Relaxed surfaces of Sc2PbO2 (I4/mmm)

Miller indices refer to the conventional cell with roughly a = 3.6 Å, c = 13.6 Å. A slab's termination, or an adsorbate's site, needn't be the most stable one. Unless it was free, the lattice is the bulk crystal's, which may come from another functional.

A (103) slab (12 O, 6 Pb and 12 Sc atoms), relaxed in r2SCAN+rVV10:
30
Lattice="3.5937 0 0 -1.7968 8.5728 0 0 0 30.2689" pbc="T T F"
O 1.797 2.562 7.263
Sc 0 3.309 7.906
Pb 1.797 6.217 8.165
Sc 1.797 0.732 8.279
O 0 1.495 8.81
O 1.797 0.427 10.269
Pb 1.797 4.174 10.788
Sc 0 1.193 10.93
Sc 0 7.065 11.055
O 1.797 7.854 11.67
O 0 6.665 13.054
Pb 1.797 1.837 13.714
Sc 1.797 7.451 13.707
Sc 0 4.739 13.814
O 1.797 5.516 14.43
O 0 4.385 15.839
Sc 1.797 5.162 16.455
Sc 0 2.45 16.562
Pb 0 8.064 16.554
O 1.797 3.236 17.215
O 0 2.047 18.599
Sc 1.797 2.836 19.214
Sc 0 0.135 19.339
Pb 0 5.727 19.481
O 1.797 0.901 20
O 1.797 8.406 21.459
Sc 1.797 0.596 21.99
Pb 0 3.684 22.104
Sc 1.797 6.592 22.363
O 0 7.339 23.006

A (101) slab (10 O, 5 Pb and 10 Sc atoms), relaxed in r2SCAN+rVV10:
25
Lattice="3.5937 0 0 -1.7968 6.904 0 0 0 31.0354" pbc="T T F"
O 0 1.092 7.189
Sc 1.797 0.202 7.481
Pb 1.797 4.852 8.913
Sc 0 2.216 9.026
O 1.797 1.27 9.107
Sc 1.797 0.259 10.935
O 0 1.354 10.934
Pb 1.797 4.672 12.228
O 1.797 1.065 12.8
Sc 0 2.049 12.909
Sc 0 6.728 14.462
O 0 0.85 14.608
Pb 1.797 4.098 15.518
O 1.797 0.442 16.427
Sc 0 1.468 16.573
Sc 0 6.148 18.127
O 0 0.227 18.235
Pb 1.797 3.524 18.808
Sc 0 1.034 20.1
O 0 6.842 20.102
O 0 0.022 21.929
Sc 0 5.98 22.009
Pb 1.797 3.344 22.122
Sc 0 1.09 23.554
O 1.797 0.2 23.846

A (101) slab (14 O, 7 Pb and 14 Sc atoms), relaxed in r2SCAN+rVV10:
35
Lattice="3.5937 0 0 -1.7968 6.904 0 0 0 37.975" pbc="T T F"
O 0 0.713 7.091
Sc 0 6.73 7.407
Sc 0 1.877 8.91
Pb 1.797 4.523 8.928
O 1.797 0.935 9.003
O 0 1.064 10.829
Sc 0 6.862 10.853
Pb 1.797 4.411 12.245
O 1.797 0.814 12.694
Sc 0 1.79 12.787
Sc 0 6.491 14.358
O 0 0.625 14.504
Pb 1.797 3.855 15.661
O 1.797 0.228 16.305
Sc 0 1.22 16.482
Sc 0 5.829 17.905
O 1.797 6.829 18.095
Pb 1.797 3.163 18.988
O 0 6.401 19.88
Sc 0 0.497 20.07
Sc 0 5.106 21.493
O 1.797 6.098 21.67
Pb 1.797 2.471 22.314
O 0 5.7 23.471
Sc 1.797 6.739 23.617
Sc 0 4.535 25.188
O 1.797 5.512 25.281
Pb 1.797 1.915 25.731
O 0 5.261 27.146
Sc 1.797 6.367 27.122
Pb 1.797 1.802 29.047
O 1.797 5.39 28.972
Sc 0 4.449 29.065
Sc 1.797 6.499 30.568
O 0 5.613 30.884

A (318) slab (22 O, 11 Pb and 22 Sc atoms), relaxed in r2SCAN+rVV10:
55
Lattice="8.7591 0 0 4.3359 10.468 0 0 0 25.2279" pbc="T T F"
O 10.892 7.92 7.336
Sc 10.327 6.121 7.875
O 6.042 0.772 8.176
O 3.461 5.916 8.241
Pb 7.443 7.138 8.271
Sc 4.006 7.831 8.339
Sc 9.897 9.311 8.402
Pb 6.741 10.315 8.969
O 5.227 3.94 9.135
Sc 7.834 0.845 9.3
Sc 4.9 2.001 9.291
O 11.744 9.325 9.293
Pb 1.525 3.232 9.848
Sc 6.992 4.25 10.135
Sc 4.024 5.234 10.061
O 6.686 2.2 10.228
O 4.283 7.356 10.263
Pb 9.462 6.603 10.77
Sc 6.166 7.554 11.107
O 8.052 0.326 11.236
O 5.801 5.524 11.158
Sc 11.967 8.782 11.308
Pb 8.647 10.021 11.548
Sc 1.188 0.494 12.095
O 7.353 3.732 12.109
Sc 6.925 1.736 12.239
O 5.07 8.942 12.167
Pb 3.686 2.791 12.614
Sc 9.207 3.846 12.988
O 8.778 1.85 13.119
Sc 6.184 5.088 13.133
O 6.638 7.109 13.061
Pb 3.061 6.029 13.68
Sc 8.5 7.268 13.92
O 8.079 5.256 13.992
O 1.571 0.058 14.07
Sc 5.542 8.496 14.121
Pb 11.005 9.447 14.458
O 9.445 3.383 15
O 7.425 8.695 14.965
Sc 9.139 1.332 15.093
Sc 3.348 0.349 15.167
Pb 5.847 2.35 15.38
Sc 2.472 3.582 15.937
Sc 8.297 4.737 15.927
O 8.723 6.725 15.935
O 2.145 1.642 16.093
Pb 4.967 5.735 16.259
Sc 10.57 6.74 16.826
Sc 7.702 8.219 16.889
Pb 4.265 8.912 16.957
O 8.247 10.135 16.987
O 10.089 4.81 17.052
Sc 10.141 9.929 17.353
O 9.575 8.131 17.892

A (219) slab (20 O, 10 Pb and 20 Sc atoms), relaxed in r2SCAN+rVV10:
50
Lattice="8.0357 0 0 -2.4107 9.8356 0 0 0 25.2477" pbc="T T F"
O -1.036 6.905 7.387
Pb 1.304 2.749 7.8
O 1.462 7.42 7.846
Sc -0.077 8.666 7.803
Sc 0.474 5.715 7.958
O 4.099 8.231 8.345
Pb 6.375 3.607 8.847
Sc 5.534 6.926 8.753
Sc 7.287 0.213 8.964
O -1.587 8.738 9.105
O 0.847 9.41 9.438
Sc 2.476 8.057 9.502
Pb 3.152 4.768 9.867
Sc 4.039 1.432 10.004
O 5.63 0.126 10.091
O 0.038 0.655 10.761
Sc -0.717 9.244 10.896
Pb -0.025 5.942 11.045
Sc 0.812 2.564 11.093
O 2.435 1.273 11.243
O 4.831 1.876 11.808
Sc 6.422 0.586 11.982
Pb 4.748 7.104 12.098
Sc 5.617 3.755 12.159
O 7.22 2.467 12.342
O 1.619 3.06 12.906
Sc 3.222 1.772 13.089
Pb 1.68 8.259 13.149
Sc 2.417 4.94 13.266
O 4.009 3.651 13.439
O 6.404 4.253 14.005
Sc -0.009 2.963 14.155
Pb -1.582 9.42 14.203
Sc -0.89 6.118 14.352
O 0.766 4.871 14.486
Sc 4.8 4.095 15.244
O 3.209 5.401 15.156
Pb 5.687 0.758 15.381
Sc 3.953 7.305 15.745
O 5.582 5.952 15.809
O -0.02 6.624 16.143
Sc 1.552 5.313 16.283
Pb 2.464 1.92 16.4
Sc 0.895 8.436 16.494
O 2.33 7.132 16.903
Sc -2.081 9.647 17.289
Pb -0.5 2.777 17.447
Sc -1.53 6.697 17.444
O 4.966 7.943 17.402
O -0.571 8.458 17.861

A (105) slab (24 O, 12 Pb and 24 Sc atoms), relaxed in r2SCAN+rVV10:
60
Lattice="3.5937 0 0 0 22.3742 0 0 0 27.7481" pbc="T T F"
Pb 0 22.321 7.588
O 1.797 4.913 7.844
O 0 16.552 7.991
Sc 0 14.569 8.313
Sc 1.797 2.919 8.457
Sc 0 5.501 8.637
Sc 1.797 17.055 8.864
O 1.797 14.912 9.004
O 0 3.533 9.139
Pb 1.797 8.198 9.544
Pb 0 19.814 9.456
O 0 13.116 9.789
O 1.797 2.181 10.338
Sc 0 11.031 10.381
Sc 1.797 0.117 10.593
Sc 1.797 13.725 10.785
O 1.797 11.693 11.046
Sc 0 2.772 11.138
O 0 0.721 11.397
Pb 1.797 5.569 11.674
Pb 0 16.606 11.669
O 0 10.305 12.244
O 1.797 21.55 12.398
Sc 1.797 19.499 12.544
Sc 0 8.235 12.552
Sc 1.797 10.919 13.036
Sc 0 22.129 13.225
O 1.797 8.882 13.341
O 0 20.052 13.363
Pb 0 13.713 13.656
Pb 1.797 2.532 14.092
O 0 7.363 14.407
O 1.797 18.568 14.385
Sc 1.797 16.491 14.523
Sc 0 5.326 14.712
Sc 1.797 8.01 15.196
Sc 0 19.12 15.204
O 0 17.07 15.35
O 1.797 5.94 15.504
Pb 0 10.676 16.074
Pb 1.797 22.014 16.079
O 1.797 15.524 16.351
Sc 1.797 13.474 16.61
O 0 4.553 16.702
Sc 0 2.521 16.963
Sc 0 16.128 17.155
Sc 1.797 5.215 17.368
O 0 14.064 17.41
O 1.797 3.129 17.959
Pb 0 8.047 18.204
Pb 1.797 18.806 18.292
O 1.797 12.713 18.609
O 0 1.334 18.744
Sc 0 21.564 18.885
Sc 1.797 10.744 19.111
Sc 0 13.327 19.291
Sc 1.797 1.676 19.435
O 1.797 22.068 19.757
O 0 11.332 19.904
Pb 1.797 16.299 20.16

A (215) slab (16 O, 8 Pb and 16 Sc atoms), relaxed in r2SCAN+rVV10:
40
Lattice="8.0357 0 0 -4.0178 7.7833 0 0 0 25.566" pbc="T T F"
O 2.259 5.446 7.511
Sc 3.66 4.12 7.825
O 4.707 5.698 8.172
Pb 1.523 1.977 8.396
Sc 3.255 7.039 8.505
Sc 0.752 5.075 8.792
O -0.746 6.327 8.81
Pb 6.388 2.625 9.414
O 1.613 6.719 9.643
Sc 3.96 0.154 9.86
Sc -2.31 5.771 9.921
O 4.027 6.949 10.351
Pb 3.128 3.401 10.81
O -1.609 7.399 11.035
Sc 0.785 0.866 11.233
Sc 2.382 6.563 11.555
O 4.806 0.063 11.743
Pb -0.132 4.101 11.973
O 7.22 0.426 12.452
Sc 5.644 1.735 12.626
Sc -0.823 7.391 12.94
O 1.62 0.917 13.114
Pb 4.954 5.025 13.593
O 4.034 1.28 13.823
Sc 2.439 2.563 14.011
Sc 0.019 0.476 14.333
O 6.43 1.727 14.531
Pb 1.693 5.725 14.757
O 0.794 2.176 15.215
Sc -0.905 3.355 15.645
Sc 4.879 1.189 15.706
O 3.209 2.407 15.923
Pb -1.567 6.501 16.152
O 5.568 2.799 16.756
Sc 4.069 4.051 16.774
Sc 1.567 2.087 17.061
Pb 3.299 7.149 17.17
O 0.114 3.428 17.394
Sc 1.162 5.006 17.741
O 2.563 3.68 18.055

A (104) slab (36 O, 18 Pb and 36 Sc atoms), relaxed in r2SCAN+rVV10:
90
Lattice="3.5937 0 0 0 39.211 0 0 0 25.8969" pbc="T T F"
O 1.797 25.057 7.244
O 1.797 4.735 7.412
Sc 1.797 23.132 7.764
Pb 0 38.895 7.813
Sc 0 5.424 8.126
Sc 0 25.659 8.085
Sc 1.797 2.831 8.264
O 0 13.189 8.309
O 0 23.538 8.437
Pb 1.797 8.224 8.688
Pb 1.797 28.305 8.71
O 0 33.188 8.715
O 0 3.519 8.855
Sc 1.797 13.868 9.028
Sc 0 11.261 9.124
O 1.797 21.857 9.407
Sc 0 31.203 9.394
Sc 1.797 33.814 9.462
Pb 0 16.748 9.579
O 1.797 11.961 9.729
Sc 1.797 19.824 10.131
O 1.797 31.888 10.069
Pb 0 36.636 10.061
O 1.797 2.335 10.221
Sc 0 22.546 10.318
Sc 1.797 0.305 10.731
O 0 20.532 10.737
Sc 0 3.025 10.931
Pb 1.797 25.528 10.954
Pb 1.797 5.914 11.108
O 0 10.759 11.082
O 0 30.531 11.288
O 0 1.02 11.442
Sc 0 8.737 11.619
Sc 0 28.478 11.619
Sc 1.797 11.455 11.793
Pb 0 14.373 11.972
O 1.797 19.243 12.036
Sc 1.797 31.162 12.066
O 1.797 9.465 12.331
O 1.797 29.121 12.406
Sc 1.797 17.201 12.513
Pb 0 33.972 12.653
O 1.797 38.842 12.66
Sc 0 19.922 12.787
Sc 1.797 36.84 13.11
O 0 17.92 13.236
Pb 1.797 22.791 13.244
Sc 0 0.35 13.384
O 0 27.642 13.491
O 0 8.087 13.566
Sc 0 25.6 13.831
Pb 1.797 3.178 13.925
O 0 37.52 13.861
Sc 0 6.096 14.104
Sc 1.797 8.814 14.278
Sc 1.797 28.285 14.278
O 1.797 16.531 14.455
O 1.797 26.231 14.609
O 1.797 6.792 14.815
Pb 0 11.638 14.789
Pb 0 31.234 14.943
Sc 1.797 14.526 14.966
Sc 0 17.247 15.166
O 1.797 36.23 15.16
Sc 1.797 34.216 15.579
O 0 15.216 15.676
Pb 1.797 20.126 15.836
O 0 24.874 15.828
Sc 0 36.939 15.766
O 0 5.59 16.168
Pb 1.797 0.804 16.318
Sc 0 22.949 16.435
Sc 1.797 25.559 16.503
O 0 34.906 16.489
Sc 1.797 6.291 16.773
Sc 0 3.683 16.869
O 1.797 14.032 17.042
Pb 0 9.327 17.209
O 1.797 23.574 17.182
Pb 0 28.458 17.187
O 1.797 33.224 17.46
O 1.797 4.363 17.588
Sc 0 14.72 17.633
Sc 1.797 12.128 17.771
Sc 1.797 31.103 17.812
Pb 1.797 17.868 18.083
Sc 0 33.631 18.133
O 0 12.816 18.485
O 0 31.706 18.653

A (217) slab (36 O, 18 Pb and 36 Sc atoms), relaxed in r2SCAN+rVV10:
90
Lattice="8.7591 0 0 -1.4744 16.0036 0 0 0 25.9545" pbc="T T F"
Pb 0.325 0.79 7.61
O 4.435 2.999 7.61
O 3.546 11.038 7.715
Sc 3.267 1.468 8.035
O 4.234 8.623 8.239
Sc 2.473 9.462 8.186
O 4.954 0.54 8.259
Sc 6.209 2.077 8.328
Sc 5.36 10.284 8.375
O 5.34 6.069 8.742
Pb 0.052 11.43 8.738
O 4.401 14.034 8.834
Pb 1.033 3.509 8.928
Sc 4.191 4.469 8.934
Sc 3.209 12.492 9.062
O 6.003 3.734 9.531
Sc 7.107 5.446 9.616
Sc 6.204 13.465 9.635
O 5.045 11.756 9.668
Pb 0.692 14.643 9.793
Pb 1.599 6.671 9.934
Sc 4.801 7.602 9.915
Sc 3.912 15.589 9.993
O 5.899 9.394 10.097
O 6.516 1.352 10.189
O 6.694 7.082 10.713
Sc 8.412 0.739 10.784
Sc 7.782 8.831 10.801
O 5.785 15.039 10.805
Pb 2.987 2.014 11.177
Pb 2.173 9.992 11.166
Sc 6.182 2.961 11.446
O 7.302 4.71 11.487
Sc 5.431 10.923 11.505
O 6.516 12.686 11.494
O 8.059 2.353 12.021
Sc -0.339 12.096 12.023
Sc 0.438 4.094 12.076
O 7.308 10.348 12.062
Pb 3.655 5.253 12.247
Pb 2.886 13.306 12.379
O -0.637 8.017 12.638
O -1.428 15.976 12.645
Sc 6.948 6.35 12.664
Sc 6.135 14.3 12.711
Sc 1.237 7.361 13.244
O 0.041 5.684 13.31
O -0.75 13.644 13.316
Sc 0.424 15.31 13.291
Pb 4.486 8.354 13.576
Pb 5.191 0.403 13.707
Sc 8.408 1.563 13.878
O 0.787 3.304 13.934
Sc 7.711 9.565 13.932
O 0.064 11.312 13.893
Sc 1.941 10.737 14.45
O 1.545 0.947 14.467
Sc 2.664 2.695 14.508
O 0.856 8.974 14.461
Pb 5.86 3.643 14.777
Pb 5.199 11.669 14.789
O 1.587 6.621 15.15
Sc 0.434 4.918 15.17
Sc -0.41 12.829 15.153
O 0.678 14.579 15.241
O 2.33 4.305 15.765
O 1.473 12.267 15.857
Sc 3.46 6.071 15.962
Sc 2.571 14.058 16.04
Pb 5.773 14.989 16.021
Pb 6.68 7.018 16.161
Sc 1.739 0.21 16.338
Sc 1.168 8.195 16.32
O 2.327 9.904 16.287
O 2.844 1.923 16.424
Sc 4.163 9.169 16.892
Sc 4.655 1.188 17.021
Pb 7.814 2.148 17.026
O 2.971 7.626 17.121
Pb 7.32 10.23 17.217
O 2.032 15.591 17.212
Sc 2.637 3.58 17.626
Sc 2.012 11.377 17.579
O 3.892 5.117 17.695
O 3.138 13.037 17.715
Sc 4.899 12.198 17.769
Sc 5.579 4.188 17.92
O 3.826 10.622 18.24
O 4.412 2.657 18.344
Pb -0.238 4.867 18.345

A (107) slab (14 O, 7 Pb and 14 Sc atoms), relaxed in r2SCAN+rVV10:
35
Lattice="3.5937 0 0 -1.7968 14.2351 0 0 0 25.9251" pbc="T T F"
Sc 0 4.726 7.641
O 0 6.733 7.599
Pb 0 12.479 7.917
O 1.797 4.977 8.366
Sc 1.797 7.115 8.527
O 0 3.124 8.948
Sc 0 1.009 9.261
Pb 0 9.742 9.44
O 1.797 1.559 10.017
Sc 1.797 3.612 10.007
O 0 0.002 10.974
Sc 1.797 12.162 10.957
Pb 0 6.179 11.26
O 0 12.649 11.839
Sc 1.797 0.479 11.867
Sc 1.797 8.93 12.412
O 1.797 10.999 12.64
Pb 0 3.068 12.963
O 0 9.372 13.286
Sc 0 11.441 13.513
Sc 1.797 5.656 14.058
O 1.797 7.722 14.086
Pb 1.797 14.192 14.666
O 0 6.134 14.951
Sc 0 8.209 14.969
Sc 1.797 2.523 15.918
O 1.797 4.577 15.908
Pb 1.797 10.629 16.485
Sc 0 5.127 16.664
O 0 3.012 16.977
Sc 0 13.256 17.398
O 1.797 1.158 17.559
Pb 1.797 7.891 18.008
Sc 0 1.41 18.284
O 1.797 13.638 18.326

A (001) slab (4 O, 2 Pb and 4 Sc atoms), relaxed in r2SCAN+rVV10 with the first 4 atoms held:
10
Lattice="3.5937 0 0 0 3.5937 0 0 0 25.9003" pbc="T T F"
O 1.797 0 10.783
O 0 1.797 10.783
Sc 0 0 11.784
Pb 1.797 1.797 14.116
Pb 0 0 7.265
Sc 1.797 1.797 9.79
Sc 0 0 16.264
O 1.797 0 17.386
O 0 1.797 17.386
Sc 1.797 1.797 18.234

A (2 1 11) slab (44 O, 22 Pb and 44 Sc atoms), relaxed in r2SCAN+rVV10:
110
Lattice="11.3305 0 0 -3.4194 15.7034 0 0 0 25.5445" pbc="T T F"
Pb 0.073 0.368 7.514
O 4.169 6.847 7.758
O 2.489 14.819 7.8
Sc 6.057 6.247 7.882
Sc 4.462 14.262 7.97
O 3.585 12.491 8.144
O 5.237 4.531 8.214
Pb 0.795 3.316 8.449
Pb -1.008 11.612 8.362
O 6.793 2.264 8.538
O 4.99 10.117 8.531
Sc 1.74 13.09 8.474
Sc 3.375 5.147 8.563
Sc 6.968 9.837 8.868
Sc 8.771 1.851 8.951
O 6.223 7.936 8.96
Pb -0.938 14.855 9.002
Sc 5.846 0.614 9.126
Sc 4.129 8.397 9.057
O 7.829 0.081 9.25
O 7.441 5.681 9.281
Pb 1.064 6.996 9.409
O 5.606 13.552 9.473
Sc 6.432 3.814 9.736
Sc 4.607 11.698 9.728
Sc 7.634 13.207 9.842
Sc 9.456 5.275 9.852
O 8.503 3.496 10.083
O 6.708 11.364 10.058
Pb 1.621 10.19 10.275
Pb 3.413 2.369 10.409
O 7.973 9.113 10.451
O 9.584 1.234 10.684
Sc 7.086 7.251 10.747
Sc -1.306 8.731 10.804
Sc 0.285 0.883 10.88
O 9.073 6.885 11.005
Sc 5.292 15.069 10.979
O 7.311 14.723 11.125
Pb 2.303 13.734 11.414
Pb 4.072 5.871 11.491
O 8.504 12.512 11.533
O 10.218 4.667 11.586
Sc 0.933 4.275 11.735
Sc -0.783 12.127 11.677
Sc 7.611 10.681 11.821
Sc 9.296 2.849 11.931
O -1.707 10.313 12.029
O -0.007 2.48 12.106
Pb 6.249 1.453 12.331
Pb 4.587 9.203 12.313
O 1.133 0.232 12.637
O -0.566 8.096 12.571
Sc 1.484 7.742 12.693
Sc -0.227 15.644 12.681
Sc 9.914 6.254 12.851
O -1.066 13.763 12.907
Sc 8.205 14.055 12.863
O 0.633 5.9 12.973
Pb 6.811 4.792 13.232
Pb 5.149 12.543 13.213
O 0.074 11.515 13.438
O 1.775 3.683 13.515
Sc 2.102 11.146 13.614
Sc 3.787 3.315 13.723
Sc -0.866 9.721 13.81
Sc 0.85 1.868 13.867
O 2.894 1.484 14.012
O 1.18 9.329 13.959
Pb 9.095 0.261 14.131
Pb 7.326 8.125 14.053
O 0.667 14.976 14.42
O 2.325 7.11 14.539
Sc 2.687 14.63 14.566
Sc 1.374 5.264 14.74
Sc -0.217 13.112 14.664
Sc 4.311 6.744 14.798
O 1.814 12.762 14.86
O 3.425 4.882 15.094
Pb 7.985 11.627 15.136
Pb 9.777 3.806 15.269
O 4.69 2.631 15.486
O 2.895 10.499 15.462
Sc 3.764 0.789 15.702
Sc 1.942 8.72 15.693
Sc 6.791 2.297 15.817
Sc 4.966 10.182 15.809
O 5.792 0.444 16.072
Pb -0.997 7 16.135
O 3.957 8.315 16.264
O 3.569 13.915 16.295
Sc 5.552 13.381 16.419
Sc 7.269 5.598 16.488
Pb -2.414 14.844 16.543
O 5.175 6.059 16.584
Sc 2.627 12.144 16.594
Sc 4.43 4.158 16.677
O 6.408 3.878 17.014
Sc 8.022 8.849 16.982
O 4.605 11.732 17.007
Sc 9.658 0.906 17.071
Pb -0.728 10.68 17.095
Pb 1.076 2.383 17.182
O 6.161 9.464 17.33
O 7.813 1.504 17.401
Sc 3.517 15.437 17.575
Sc 5.341 7.748 17.662
O 5.489 14.879 17.744
O 7.229 7.148 17.787
Pb -0.006 13.628 18.03

A (106) slab (44 O, 22 Pb and 44 Sc atoms), relaxed in r2SCAN+rVV10:
110
Lattice="3.5937 0 0 0 50.7017 0 0 0 25.2946" pbc="T T F"
O 0 45.039 7.373
Sc 0 43.032 7.469
Pb 0 0.133 7.574
O 0 19.245 7.618
Sc 0 17.271 7.896
Pb 1.797 36.44 8.007
O 1.797 43.298 8.178
Sc 1.797 45.443 8.294
O 1.797 30.574 8.413
O 1.797 5.039 8.491
Sc 1.797 19.748 8.517
O 1.797 17.613 8.618
Sc 1.797 28.574 8.556
Sc 1.797 2.97 8.819
Pb 1.797 10.951 8.75
O 0 41.445 8.804
Pb 0 48.125 9.124
Sc 0 39.335 9.208
Sc 0 5.521 9.335
O 0 28.878 9.269
Sc 0 31.032 9.299
O 0 15.843 9.387
Pb 0 22.274 9.382
O 0 3.504 9.581
Pb 1.797 33.795 9.672
Sc 1.797 41.969 9.849
Sc 0 13.772 9.891
O 1.797 27.041 9.939
O 1.797 39.911 9.927
Pb 1.797 8.196 10.362
Sc 1.797 16.429 10.39
Sc 1.797 24.923 10.377
O 1.797 1.959 10.557
O 1.797 14.385 10.611
Sc 1.797 50.589 10.603
Sc 0 27.593 10.971
Sc 0 36.319 11.019
O 0 38.403 10.97
Pb 0 44.581 11.029
O 0 25.558 11.118
Sc 0 2.456 11.442
Pb 0 19.208 11.403
O 0 0.386 11.477
Sc 0 10.828 11.711
O 0 12.934 11.72
Sc 1.797 38.926 11.825
O 1.797 36.864 11.882
Pb 1.797 30.259 12.081
Sc 1.797 47.366 12.125
O 1.797 24.044 12.176
Sc 1.797 21.957 12.294
O 1.797 49.443 12.304
Pb 1.797 5.044 12.474
Sc 1.797 13.446 12.531
O 1.797 11.374 12.567
O 0 35.192 12.727
Sc 0 33.12 12.764
Pb 0 41.522 12.821
Sc 0 24.609 13
O 0 47.824 12.99
O 0 22.522 13.119
Pb 0 16.307 13.214
Sc 0 49.902 13.17
O 0 9.702 13.413
Sc 0 7.64 13.47
O 1.797 33.632 13.575
Sc 1.797 35.738 13.584
O 1.797 46.18 13.817
Pb 1.797 27.358 13.891
Sc 1.797 44.11 13.853
O 1.797 21.008 14.176
Pb 1.797 1.985 14.266
O 1.797 8.163 14.325
Sc 1.797 10.246 14.276
Sc 1.797 18.973 14.323
O 0 32.181 14.684
O 0 44.607 14.737
Sc 0 46.679 14.691
Sc 0 21.643 14.917
Sc 0 30.137 14.905
Pb 0 38.37 14.932
Sc 0 4.597 15.446
O 0 6.655 15.367
O 0 19.525 15.355
Sc 1.797 32.794 15.403
Pb 0 12.771 15.623
O 1.797 43.062 15.713
Pb 1.797 24.292 15.912
O 1.797 30.723 15.907
Sc 1.797 15.534 15.995
O 1.797 17.688 16.026
Sc 1.797 41.045 15.959
Sc 1.797 7.231 16.086
Pb 1.797 49.142 16.171
O 1.797 5.121 16.49
Pb 0 35.615 16.544
Sc 0 43.596 16.475
Sc 0 17.992 16.738
O 0 28.953 16.676
Sc 0 26.818 16.777
O 0 41.527 16.804
O 0 15.992 16.881
Sc 0 1.123 17.001
O 0 3.268 17.117
Pb 0 10.126 17.288
Sc 1.797 29.295 17.398
O 1.797 27.321 17.676
Pb 1.797 46.433 17.72
Sc 1.797 3.534 17.826
O 1.797 1.527 17.921

A (109) slab (16 O, 8 Pb and 16 Sc atoms), relaxed in r2SCAN+rVV10 with the first 15 atoms held:
40
Lattice="3.5937 0 0 -1.7968 17.4915 0 0 0 25.755" pbc="T T F"
O 1.797 17.101 11.216
Sc 0 1.652 11.457
Pb 1.797 7.524 11.559
Sc 0 13.396 11.66
O 0 15.439 11.901
O 1.797 13.778 12.586
Sc 1.797 15.821 12.827
Pb 1.797 4.202 12.928
Sc 0 10.074 13.03
O 0 12.117 13.271
O 1.797 10.456 13.955
Sc 1.797 12.498 14.196
Pb 1.797 0.879 14.298
Sc 0 6.752 14.399
O 0 8.794 14.64
Pb 0 0.006 7.518
Sc 1.797 6.328 7.749
O 1.797 8.317 7.811
Pb 1.797 14.548 8.355
O 0 6.535 8.53
Sc 0 8.66 8.776
Sc 1.797 2.523 8.956
O 1.797 4.66 8.959
O 0 2.99 9.812
Sc 0 5.03 10.044
Pb 1.797 10.904 10.187
Sc 0 16.729 10.299
O 1.797 1.305 10.542
O 1.797 7.148 15.52
Sc 1.797 9.258 15.518
Sc 0 3.166 15.66
Pb 0 14.698 15.878
O 0 5.286 15.969
O 1.797 3.546 16.719
Sc 1.797 5.556 16.755
Sc 1.797 17.127 17.024
Pb 0 11.794 17.171
O 0 1.75 17.28
Sc 1.797 1.967 18.035
O 0 17.467 17.992

A (001) slab (8 O, 4 Pb and 8 Sc atoms), relaxed in r2SCAN+rVV10:
20
Lattice="3.5937 0 0 0 7.1873 0 0 0 28.2321" pbc="T T F"
Pb 0 0 7.506
Sc 1.797 1.661 9.937
Sc 1.797 5.527 9.937
O 1.797 3.594 10.578
O 0 1.751 10.865
O 0 5.436 10.865
O 1.797 0 11.083
Sc 0 3.594 11.766
Sc 0 0 12.052
Pb 1.797 1.958 14.116
Pb 1.797 5.229 14.116
Sc 0 0 16.18
Sc 0 3.594 16.466
O 1.797 0 17.149
O 0 1.751 17.367
O 0 5.436 17.367
O 1.797 3.594 17.654
Sc 1.797 1.661 18.295
Sc 1.797 5.527 18.295
Pb 0 0 20.726

A (105) slab (12 O, 6 Pb and 12 Sc atoms), relaxed in r2SCAN+rVV10 with the first 12 atoms held:
30
Lattice="3.5937 0 0 -1.7968 11.1871 0 0 0 27.2128" pbc="T T F"
Pb 1.797 2.529 11.197
O 0 7.401 11.733
Sc 0 5.362 11.999
Sc 1.797 7.998 12.537
O 1.797 5.958 12.803
Pb 0 10.83 13.339
O 0 4.515 13.874
Sc 0 2.475 14.141
Sc 1.797 5.112 14.678
O 1.797 3.072 14.945
Pb 0 7.944 15.48
O 0 1.629 16.015
O 1.797 2.397 7.421
Sc 1.797 0.444 7.823
Sc 0 2.946 8.292
O 0 0.811 8.515
Pb 1.797 5.523 9.016
O 0 10.272 9.374
Sc 0 8.196 9.9
Sc 1.797 10.892 10.344
O 1.797 8.868 10.616
Sc 1.797 10.755 16.211
Sc 1.797 2.222 16.8
O 1.797 0.14 17.039
Pb 0 5.031 17.799
O 1.797 9.901 18.163
Sc 1.797 7.886 18.516
Sc 0 10.469 18.857
O 0 8.434 19.33
Pb 0 2.458 19.747

A (109) slab (32 O, 16 Pb and 32 Sc atoms), relaxed in r2SCAN+rVV10 with the first 30 atoms held:
80
Lattice="3.5937 0 0 0 34.9831 0 0 0 25.8564" pbc="T T F"
O 1.797 17.101 11.216
O 0 34.592 11.216
Sc 0 1.652 11.457
Sc 1.797 19.143 11.457
Pb 1.797 7.524 11.559
Pb 0 25.016 11.559
Sc 0 13.396 11.66
Sc 1.797 30.888 11.66
O 0 15.439 11.901
O 1.797 32.931 11.901
O 1.797 13.778 12.586
O 0 31.27 12.586
Sc 1.797 15.821 12.827
Sc 0 33.312 12.827
Pb 1.797 4.202 12.928
Pb 0 21.693 12.928
Sc 0 10.074 13.03
Sc 1.797 27.566 13.03
O 0 12.117 13.271
O 1.797 29.608 13.271
O 1.797 10.456 13.955
O 0 27.947 13.955
Sc 1.797 12.498 14.196
Sc 0 29.99 14.196
Pb 1.797 0.879 14.298
Pb 0 18.371 14.298
Sc 0 6.752 14.399
Sc 1.797 24.243 14.399
O 0 8.794 14.64
O 1.797 26.286 14.64
Pb 0 0.012 7.513
O 0 25.878 7.748
Sc 1.797 6.368 7.799
Sc 0 23.892 7.775
O 1.797 8.361 7.923
Pb 0 32.049 8.347
O 1.797 24.127 8.54
O 0 6.561 8.574
Pb 1.797 14.079 8.698
Sc 1.797 26.247 8.716
Sc 0 8.681 8.882
Sc 1.797 2.529 8.957
O 1.797 4.671 8.966
Sc 0 20.34 9.103
O 0 22.348 9.137
O 0 2.992 9.811
O 1.797 20.611 9.892
Pb 1.797 11.161 9.994
Sc 0 5.025 10.063
Sc 1.797 22.743 10.18
Pb 0 28.437 10.171
Sc 0 16.637 10.335
O 0 18.743 10.335
Sc 1.797 34.219 10.304
O 1.797 1.307 10.538
O 0 24.588 15.318
O 1.797 7.152 15.521
Sc 1.797 9.258 15.521
Sc 0 26.659 15.553
Sc 0 3.152 15.676
Pb 1.797 32.441 15.686
Sc 1.797 20.87 15.793
Pb 0 14.734 15.863
O 0 5.284 15.964
O 1.797 22.903 16.045
O 1.797 3.547 16.719
Sc 1.797 5.555 16.754
O 0 21.224 16.89
Sc 0 23.366 16.9
Sc 1.797 17.214 16.975
Sc 0 34.631 17.14
Pb 0 11.816 17.159
O 0 1.768 17.317
O 1.797 19.333 17.282
Pb 1.797 28.829 17.51
O 0 17.534 17.933
O 1.797 0.017 18.108
Sc 1.797 2.003 18.081
Sc 0 19.527 18.058
Pb 1.797 25.883 18.343
